Relaxed structures: Sr2Bi2O5

In Sr2Bi2O5, one Bi atom in 8 was replaced by Zn, Cd or Sb. All runs used one cell of 36 atoms, in which the atoms and the lattice relaxed.

Sr2Bi2O5 (P21/c), relaxed in CAM-B3LYP:
{"group": "P2_1/c", "cell": {"a": 7.282, "b": 7.0, "c": 6.395, "beta": 102.7}, "sites": [["Bi", "4e", 0.1269, 0.6143, 0.2425], ["O", "2a", 0, 0, 0], ["O", "4e", 0.3031, 0.6994, 0.9471], ["O", "4e", 0.3249, 0.0978, 0.809], ["Sr", "4e", 0.3804, 0.0747, 0.2137]]}

Sr2Bi2O5 (P21/c), relaxed in HSE06:
{"group": "P2_1/c", "cell": {"a": 7.23, "b": 6.997, "c": 6.331, "beta": 102.99}, "sites": [["Bi", "4e", 0.1252, 0.6162, 0.236], ["O", "2a", 0, 0, 0], ["O", "4e", 0.3029, 0.7001, 0.9494], ["O", "4e", 0.3246, 0.0971, 0.804], ["Sr", "4e", 0.3769, 0.0742, 0.2112]]}

Zn substituting for Bi in Sr2Bi2O5 (P21/c), 1 in 8, relaxed in r2SCAN:
36
Lattice="5.9342 -0.1052 6.0653 -1.4209 7.0632 5.9002 -1.2136 -7.0554 5.9419" pbc="T T T"
O 0.015 0.003 0.053
O 1.139 1.261 2.82
Zn 0.28 0.639 4.563
O 1.466 -0.819 4.913
Sr 3.545 0.393 4.911
O 0.991 2.077 5.8
O 3.805 -2.055 6.376
Bi -0.62 2.627 7.13
Bi -0.752 -4.431 7.333
Sr 1.213 -0.674 7.308
O 3.358 0.641 7.478
O 0.568 4.243 7.643
Sr 2.961 -4.074 7.665
Sr 2.749 2.98 7.697
O 0.703 -3.024 7.754
Bi 4.75 -0.857 7.85
O 0.313 1.436 8.6
O 5.304 -3.631 9.046
O 2.925 -1.666 9.207
O 3.05 5.684 9.223
Sr 0.272 4.01 10.149
O 2.659 -4.343 10.23
Sr 0.494 -3.083 10.239
Bi -1.34 0.795 10.212
O 2.5 2.926 10.219
Sr 2.257 0.519 10.52
Bi 3.977 -2.795 10.621
O 0.01 -0.718 10.601
Bi 3.923 4.356 10.618
O 4.528 -0.022 11.503
O -0.403 1.999 11.648
O 2.316 -2.128 12.165
Sr -0.223 -0.479 13.146
O 1.996 0.654 13.056
Bi 3.359 -0.836 13.455
O 3.879 -3.473 14.804

Zn substituting for Bi in Sr2Bi2O5 (P21/c), 1 in 8, relaxed in PBEsol:
36
Lattice="5.9169 -0.1158 6.063 -1.4492 6.9578 5.9155 -1.2112 -6.9427 5.9549" pbc="T T T"
O 1.035 1.212 2.799
O -0.597 -3.421 3.068
Zn 0.255 0.576 4.569
Sr 3.586 0.386 4.932
O 1.524 -0.794 4.963
O 0.864 2.062 5.787
O -1.424 6.935 5.94
O 3.832 -2.093 6.376
Bi -0.676 2.62 7.197
Bi -0.78 -4.337 7.296
Sr 1.235 -0.653 7.329
O 3.363 0.652 7.422
Sr 2.949 -4.003 7.73
Sr 2.698 2.93 7.715
O 0.542 4.212 7.7
O 0.702 -2.972 7.785
Bi 4.751 -0.849 7.863
O 0.309 1.398 8.623
O 2.888 -1.618 9.175
O 3.019 5.618 9.245
O 2.622 -4.264 10.233
Sr 0.47 -3.06 10.24
Bi -1.351 0.796 10.223
O 2.497 2.842 10.196
Sr 0.289 3.957 10.196
O -0.009 -0.728 10.646
Sr 2.212 0.481 10.59
Bi 3.918 4.271 10.644
Bi 3.945 -2.67 10.664
O 4.484 -0.286 11.367
O -0.417 1.986 11.686
O 2.264 -2.108 12.176
O 1.974 0.656 13.078
Sr -0.262 -0.431 13.152
Bi 3.309 -0.88 13.549
O 3.806 -3.295 14.691

Zn substituting for Bi in Sr2Bi2O5 (P21/c), 1 in 8, relaxed in HSE06:
36
Lattice="6.1436 -0.0989 6.2761 -1.3611 6.9747 6.0034 -1.1305 -6.9389 6.0199" pbc="T T T"
O 1.074 1.252 2.84
O -0.542 -3.322 3.228
Zn 0.354 0.555 4.655
O 1.675 -0.756 5.121
Sr 3.777 0.382 5.067
O 0.881 2.106 5.869
O 4.067 -2.083 6.58
Bi -0.639 -4.288 7.432
Bi -0.497 2.661 7.374
Sr 1.444 -0.653 7.506
O 3.565 0.658 7.549
Sr 3.156 -3.967 7.943
Sr 2.904 2.942 7.895
O 0.728 4.22 7.88
O 0.867 -2.99 7.953
Bi 4.961 -0.803 7.994
O 0.493 1.421 8.737
O 3.074 -1.613 9.402
O 3.335 5.629 9.503
Sr 0.696 -3.059 10.43
Bi -1.146 0.777 10.419
O 2.725 2.876 10.391
Sr 0.472 3.994 10.406
O 2.872 -4.221 10.482
O 0.189 -0.726 10.835
Sr 2.41 0.509 10.832
Bi 4.194 4.218 10.833
Bi 4.167 -2.584 10.875
O 4.733 -0.35 11.5
O -0.174 1.953 11.816
O -2.439 0.019 12.057
O 2.547 -2.059 12.476
Sr -0.069 -0.385 13.363
O 2.219 0.675 13.365
Bi 3.562 -0.823 13.824
O 4.101 -3.301 14.959

Cd substituting for Bi in Sr2Bi2O5 (P21/c), 1 in 8, relaxed in r2SCAN:
36
Lattice="5.8148 0.0059 6.0723 -1.4396 7.0165 6.0763 -1.4117 -6.975 6.0368" pbc="T T T"
O 0.034 0.003 0.105
O -0.681 2.994 3.288
Cd -0.006 1.029 4.36
O 1.268 -0.659 4.776
Sr 3.395 0.47 4.774
O 0.907 2.244 6.05
O 3.635 -2.061 6.364
Sr 0.946 -0.443 7.171
O 3.163 0.689 7.312
Bi -0.841 -4.352 7.431
Bi -0.735 2.702 7.407
Sr 2.63 -3.993 7.82
O 0.387 -2.727 7.812
Bi 4.524 -0.777 7.794
Sr 2.673 3.008 7.827
O 0.477 4.257 7.977
O 0.324 -5.472 8.721
O 0.091 1.384 8.82
O 5.074 -3.485 9.076
O 2.732 -1.475 9.33
O 2.975 5.582 9.371
O 2.342 2.895 10.348
O 2.487 -4.173 10.362
Sr 0.292 -2.977 10.362
Sr 0.159 4.082 10.406
Bi -1.598 0.821 10.48
Bi 3.79 -2.617 10.72
Sr 1.944 0.553 10.743
Bi 3.762 4.288 10.813
O -0.251 -0.679 10.921
O -0.645 2.11 11.844
O 4.258 0.082 11.887
O 2.186 -2.074 12.374
O 1.759 0.734 13.302
Sr -0.435 -0.45 13.431
Bi 3.175 -0.7 13.643

Cd substituting for Bi in Sr2Bi2O5 (P21/c), 1 in 8, relaxed in PBEsol:
36
Lattice="5.7128 -0.0005 5.9972 -1.4867 6.9451 6.0631 -1.4498 -6.9075 6.0296" pbc="T T T"
O 0.033 0.013 0.1
O -0.707 2.946 3.273
Cd -0.062 1.019 4.327
O 1.185 -0.668 4.744
Sr 3.303 0.475 4.734
O 0.844 2.211 6.02
O 3.546 -2.085 6.293
Sr 0.858 -0.441 7.121
O 3.068 0.676 7.235
Bi -0.906 -4.336 7.399
Bi -0.829 2.653 7.358
Bi 4.425 -0.797 7.744
Sr 2.53 -3.954 7.796
O 0.3 -2.686 7.812
Sr 2.574 2.966 7.775
O 0.389 4.217 7.931
O 0.282 -5.444 8.693
O -0.01 1.335 8.794
O 4.955 -3.457 9.009
O 2.665 -1.423 9.26
O 2.852 5.568 9.295
O 2.383 -4.13 10.302
Sr 0.194 -2.962 10.325
O 2.234 2.853 10.253
Sr 0.073 4.031 10.337
Bi -1.686 0.836 10.43
Bi 3.699 -2.574 10.684
Sr 1.84 0.541 10.702
Bi 3.641 4.263 10.746
O -0.345 -0.681 10.884
O 4.141 0.047 11.836
O -0.741 2.125 11.812
O 2.052 -2.083 12.316
O 1.637 0.744 13.217
Sr -0.537 -0.453 13.362
Bi 3.029 -0.713 13.606

Cd substituting for Bi in Sr2Bi2O5 (P21/c), 1 in 8, relaxed in HSE06:
36
Lattice="6.1289 0.0148 6.3349 -1.2957 6.9557 6.1372 -1.2661 -6.8945 6.0752" pbc="T T T"
O 0.062 0.003 0.101
O -0.635 -3.324 3.254
O -0.569 3.003 3.331
Cd 0.203 0.872 4.528
Sr 3.722 0.423 5.009
O 1.61 -0.652 5.123
O 1 2.267 6.165
O 3.987 -2.015 6.679
Bi -0.656 -4.275 7.542
Sr 1.367 -0.481 7.485
O 3.507 0.746 7.521
Bi -0.496 2.76 7.595
Sr 2.937 -3.881 8.022
O 0.683 -2.762 7.95
Bi 4.875 -0.703 8.024
Sr 2.871 3.008 8.006
O 0.716 4.294 8.171
O 0.394 -5.509 8.816
O 0.414 1.444 8.947
O 2.965 -1.47 9.507
O 2.747 -4.108 10.546
Sr 0.522 -3.002 10.477
O 2.665 2.97 10.509
Bi -1.275 0.796 10.61
Sr 0.403 4.064 10.622
Sr 2.243 0.621 10.899
Bi 4.023 -2.496 10.956
O 0.08 -0.691 11.031
Bi 4.204 4.203 11.012
O 4.515 -0.22 11.751
O -0.298 2.02 11.982
O 2.559 -2.04 12.715
Sr -0.058 -0.368 13.522
O 2.193 0.794 13.457
Bi 3.605 -0.615 13.835
O 2.288 -1.278 15.678

Sb substituting for Bi in Sr2Bi2O5 (P21/c), 1 in 8, relaxed in r2SCAN:
36
Lattice="5.7054 0.0029 6.0703 -1.4514 7.0442 6.109 -1.4542 -7.041 6.1047" pbc="T T T"
O -0.721 -3.535 3.074
Sb -0.194 0.763 4.558
Sr 3.281 0.545 4.783
O 1.091 -0.67 4.855
O 0.763 2.037 5.735
O -1.379 0.071 6.048
O -1.434 7.036 6.123
O 3.414 -2.09 6.348
O 3.093 0.682 7.304
Sr 0.94 -0.547 7.424
Bi -0.908 -4.407 7.539
Bi -0.928 2.683 7.53
Bi 4.43 -0.834 7.726
Sr 2.608 2.985 7.848
Sr 2.566 -4.066 7.863
O 0.4 -2.842 7.891
O 0.433 4.195 7.907
O 0.192 -5.591 8.859
O 0.088 1.421 8.864
O 2.688 -1.442 9.419
O 2.782 5.68 9.4
O 2.365 2.872 10.346
O 2.386 -4.2 10.406
Sr 0.192 -3.004 10.421
Sr 0.19 4.048 10.46
Bi -1.643 0.837 10.566
Bi 3.706 -2.67 10.789
Bi 3.721 4.362 10.782
Sr 1.894 0.544 10.894
O -0.296 -0.681 10.954
O -0.652 2.102 11.918
O 1.989 -2.088 12.479
O 1.683 0.686 13.406
Sr -0.508 -0.523 13.477
Bi 2.966 -0.87 13.877
O 3.496 -3.382 15.171

Sb substituting for Bi in Sr2Bi2O5 (P21/c), 1 in 8, relaxed in PBEsol:
36
Lattice="5.6504 -0.0039 5.9943 -1.4746 6.9834 6.0597 -1.4638 -6.9799 6.0583" pbc="T T T"
Sb -0.193 0.764 4.464
O 1.08 -0.681 4.812
Sr 3.26 0.529 4.752
O 0.731 2.041 5.689
O -1.392 0.052 6.01
O 3.38 -2.089 6.273
O 3.043 0.687 7.235
Sr 0.905 -0.548 7.339
Bi -0.95 2.632 7.416
Bi -0.949 -4.373 7.456
Bi 4.384 -0.836 7.686
Sr 2.548 -4.018 7.775
O 0.384 -2.828 7.85
Sr 2.565 2.965 7.791
O 0.403 4.161 7.817
O 0.057 -5.605 8.84
O 0.055 1.385 8.791
O -2.197 3.484 9.093
O 2.656 -1.411 9.308
O 2.702 5.645 9.305
O 2.326 -4.182 10.279
Sr 0.151 -2.979 10.333
O 2.301 2.835 10.257
Sr 0.14 4.004 10.335
Bi -1.673 0.845 10.453
Bi 3.653 -2.652 10.702
Bi 3.646 4.347 10.71
Sr 1.856 0.528 10.797
O -0.325 -0.678 10.871
O -0.707 2.115 11.839
O -2.927 0.001 12.123
O 1.942 -2.101 12.339
O 1.611 0.687 13.274
Sr -0.563 -0.515 13.357
Bi 2.911 -0.872 13.757
O 3.411 -3.34 15.018

Sb substituting for Bi in Sr2Bi2O5 (P21/c), 1 in 8, relaxed in CAM-B3LYP:
36
Lattice="5.8527 0.0197 6.2613 -1.3975 7.0071 6.2349 -1.4311 -7.0015 6.2203" pbc="T T T"
O -0.709 -3.512 3.146
Sb -0.165 0.726 4.74
Sr 3.313 0.563 4.873
O 1.149 -0.67 5.038
O 0.81 2.039 5.825
O -1.341 0.075 6.2
O -1.332 6.98 6.285
O 3.543 -2.085 6.557
O 3.212 0.703 7.402
Sr 1.051 -0.521 7.608
Bi -0.814 -4.346 7.74
Bi 4.551 -0.783 7.849
Bi -0.841 2.717 7.774
Sr 2.725 2.986 8.038
Sr 2.646 -4.034 8.056
O 0.484 -2.801 8.107
O 0.54 4.181 8.171
O 0.327 -5.541 8.972
O 0.151 1.403 9.036
O 2.816 -1.394 9.7
O 2.976 5.681 9.672
O 2.505 2.864 10.533
O 2.499 -4.157 10.599
Sr 0.291 -2.993 10.638
Sr 0.317 4.027 10.717
Bi -1.546 0.792 10.854
Bi 3.829 -2.663 10.993
Bi 3.883 4.306 10.981
O -0.181 -0.683 11.248
Sr 1.995 0.551 11.154
O -0.558 2.104 12.125
O 2.16 -2.074 12.842
O 1.828 0.7 13.668
Sr -0.365 -0.518 13.769
Bi 3.119 -0.81 14.168
O 3.713 -3.379 15.554

Sb substituting for Bi in Sr2Bi2O5 (P21/c), 1 in 8, relaxed in HSE06:
36
Lattice="5.7993 0.0147 6.1721 -1.404 7.0076 6.1582 -1.4261 -7.0003 6.1444" pbc="T T T"
O -0.705 -3.514 3.099
Sb -0.158 0.738 4.628
Sr 3.327 0.55 4.843
O 1.147 -0.666 4.936
O 0.794 2.034 5.763
O -1.342 0.07 6.1
O -1.37 6.995 6.185
O 3.511 -2.077 6.457
O 3.166 0.693 7.355
Sr 1.008 -0.524 7.494
Bi -0.833 -4.355 7.613
Bi -0.852 2.7 7.627
Bi 4.509 -0.798 7.797
Sr 2.641 -4.029 7.959
O 0.477 -2.813 7.984
Sr 2.71 2.988 7.952
O 0.524 4.175 8.023
O 0.266 -5.549 8.896
O 0.138 1.409 8.926
O 2.916 5.667 9.536
O 2.796 -1.409 9.553
O 2.459 2.866 10.435
O 2.462 -4.16 10.488
Sr 0.258 -2.995 10.5
Sr 0.273 4.021 10.558
Bi -1.554 0.809 10.678
Bi 3.794 -2.661 10.889
Bi 3.827 4.323 10.885
Sr 1.992 0.541 11.02
O -0.195 -0.677 11.083
O -0.578 2.1 11.992
O 2.13 -2.07 12.649
O 1.788 0.693 13.521
Sr -0.406 -0.508 13.592
Bi 3.081 -0.827 14.015
O 3.649 -3.361 15.344
